Relaxed surfaces of CdAg2SiSe3S (Pmn21)

Miller indices refer to the conventional cell with roughly a = 8.4 Å, b = 7.1 Å, c = 6.8 Å. A slab's termination, or an adsorbate's site, needn't be the most stable one. Unless it was free, the lattice is the bulk crystal's, which may come from another functional.

A (120) slab (16 Ag, 8 Cd, 8 S, 24 Se and 8 Si atoms), relaxed in r2SCAN with the first 26 atoms held:
64
Lattice="6.7904 0 0 0 17.6104 0 0 0 28.6451" pbc="T T F"
Se 2.651 6.622 11.48
Se 6.046 11.283 12.048
Ag 3.429 11.228 12.198
Si 0.01 13.433 12.326
S 2.146 13.43 12.32
Si 3.405 0.531 12.998
S 5.541 0.534 13.003
Ag 0.033 2.736 13.126
Se 2.651 2.681 13.276
Se 6.046 7.342 13.843
Ag 3.429 7.492 13.9
Cd 6.7 9.914 14.266
Se 5.977 14.313 14.257
Se 2.581 9.97 14.388
Cd 3.305 14.368 14.379
Ag 0.033 16.791 14.745
Se 2.651 16.941 14.802
Se 6.046 3.991 15.369
Ag 3.429 3.936 15.519
Si 0.01 6.141 15.647
S 2.146 6.138 15.642
Si 3.405 10.85 16.32
S 5.541 10.852 16.325
Ag 0.033 13.055 16.447
Se 2.651 12.999 16.597
Se 6.046 0.05 17.165
Se 6.093 4.131 7.169
Se 2.581 7.17 7.688
Ag 3.723 4.87 7.809
Cd 0.212 6.29 8.299
Se 6.163 0.832 8.692
Si 0.02 2.984 9.019
S 2.174 3.132 8.954
Ag 3.735 1.223 9.359
S 5.551 7.948 9.532
Si 3.382 7.942 9.699
Se 2.808 10.089 9.875
Ag 0.362 9.659 10.325
Se 6.143 14.521 10.419
Se 6.024 4.018 10.921
Cd 6.607 17.078 10.948
Cd 3.326 4.058 11.072
Ag 3.732 14.942 11.089
Se 2.537 17.266 11.087
Ag 0.021 6.62 11.342
Ag 3.416 0.052 17.303
Cd 6.721 2.614 17.573
Se 5.932 7.017 17.558
Ag 0.337 9.341 17.556
Se 2.629 2.654 17.724
Cd 3.212 7.204 17.697
Se 2.748 9.762 18.226
Ag 3.757 14.623 18.32
Se 6.203 14.194 18.77
Si 6.777 16.34 18.946
S 2.155 16.334 19.113
Ag 0.34 5.449 19.287
Si 3.415 3.688 19.626
S 5.569 3.54 19.691
Se 2.768 5.84 19.953
Cd 3.607 0.382 20.347
Ag 0.328 1.802 20.836
Se 5.976 17.112 20.957
Se 2.698 2.541 21.477

A (110) slab (8 Ag, 4 Cd, 4 S, 12 Se and 4 Si atoms), relaxed in r2SCAN with the first 12 atoms held:
32
Lattice="6.7904 0 0 0 10.8396 0 0 0 23.9353" pbc="T T F"
Se 6.046 4.883 10.065
Ag 3.429 4.876 10.225
Ag 0.033 0.113 10.945
Se 2.651 0.273 10.953
Se 5.977 8.444 11.24
Cd 3.305 8.534 11.339
Cd 6.7 4.26 12.596
Se 2.581 4.35 12.695
Se 6.046 1.682 12.982
Ag 3.429 1.841 12.99
Ag 0.033 7.917 13.71
Se 2.651 7.91 13.87
Se 2.629 10.485 7.177
Se 6.098 7.517 7.569
Ag 3.684 8.282 8.034
Cd 0.236 9.909 8.002
Se 2.83 3.09 8.355
S 5.573 0.956 8.796
Si 3.404 0.993 8.865
Ag 0.39 2.822 8.916
S 2.163 7.012 9.646
Si 0.021 6.991 9.673
Si 3.416 5.803 14.262
S 5.558 5.781 14.289
Ag 3.786 9.972 15.019
Si 0.009 0.961 15.071
S 2.178 0.998 15.14
Se 6.225 9.704 15.58
Cd 3.631 2.885 15.933
Ag 0.288 4.512 15.902
Se 2.703 5.277 16.367
Se 6.024 2.309 16.759

A (230) slab (20 Ag, 10 Cd, 10 S, 30 Se and 10 Si atoms), relaxed in r2SCAN with the first 44 atoms held:
80
Lattice="6.7904 0 0 0 28.1254 0 0 0 26.6971" pbc="T T F"
Ag 0.033 6.379 11.14
Se 2.651 6.535 11.178
Se 6.046 11.23 11.191
Si 0.01 13.397 11.213
S 2.146 13.394 11.208
Ag 0.033 20.357 11.191
Ag 3.429 11.193 11.347
Si 3.405 18.153 11.325
S 5.541 18.156 11.33
Se 2.651 20.32 11.347
Se 6.046 25.015 11.36
Ag 3.429 25.171 11.398
Cd 6.7 27.62 11.476
Se 2.581 27.689 11.59
Se 5.977 14.499 13.027
Cd 3.305 14.569 13.142
Ag 0.033 17.018 13.219
Ag 0.033 2.87 13.271
Se 2.651 17.173 13.258
Se 6.046 21.868 13.271
Si 0.01 24.036 13.293
S 2.146 24.032 13.288
Si 3.405 0.665 13.404
S 5.541 0.669 13.409
Se 2.651 2.833 13.426
Se 6.046 7.528 13.439
Ag 3.429 21.831 13.426
Ag 3.429 7.683 13.478
Cd 6.7 10.132 13.556
Se 2.581 10.202 13.67
Se 5.977 25.137 15.107
Cd 3.305 25.207 15.221
Ag 0.033 27.656 15.299
Se 2.651 27.811 15.338
Se 6.046 4.381 15.351
Si 0.01 6.548 15.373
S 2.146 6.545 15.367
Ag 0.033 13.508 15.351
Ag 3.429 4.344 15.506
Si 3.405 11.304 15.484
S 5.541 11.307 15.489
Se 2.651 13.471 15.506
Se 6.046 18.166 15.519
Ag 3.429 18.322 15.558
Se 6.127 3.587 7.149
Se 2.602 6.635 7.361
Ag 3.75 4.356 7.73
Cd 0.221 5.851 8.079
Se 6.183 0.461 9.043
Si 0.041 2.637 9.112
S 2.194 2.783 9.068
S 5.571 7.602 9.183
Se 2.822 9.791 9.173
Se 6.097 14.282 9.229
Si 3.401 7.638 9.264
Se 2.633 17.211 9.387
Ag 3.757 0.924 9.691
Ag 0.377 9.422 9.664
Ag 3.668 14.872 9.824
Cd 0.235 16.551 10.091
Se 6.017 3.824 10.906
Cd 3.326 3.934 11.085
Cd 6.721 20.767 15.612
Se 2.622 20.877 15.791
Cd 3.63 8.15 16.606
Ag 0.273 9.829 16.874
Ag 3.772 15.279 17.033
Ag 0.362 23.777 17.006
Se 6.028 7.49 17.31
Si 0.006 17.063 17.433
Se 2.702 10.419 17.468
Se 6.217 14.909 17.524
S 2.175 17.099 17.514
S 5.589 21.918 17.629
Si 3.436 22.064 17.585
Se 2.787 24.24 17.654
Cd 3.616 18.85 18.618
Ag 0.355 20.345 18.967
Se 5.997 18.066 19.336
Se 2.732 21.114 19.549
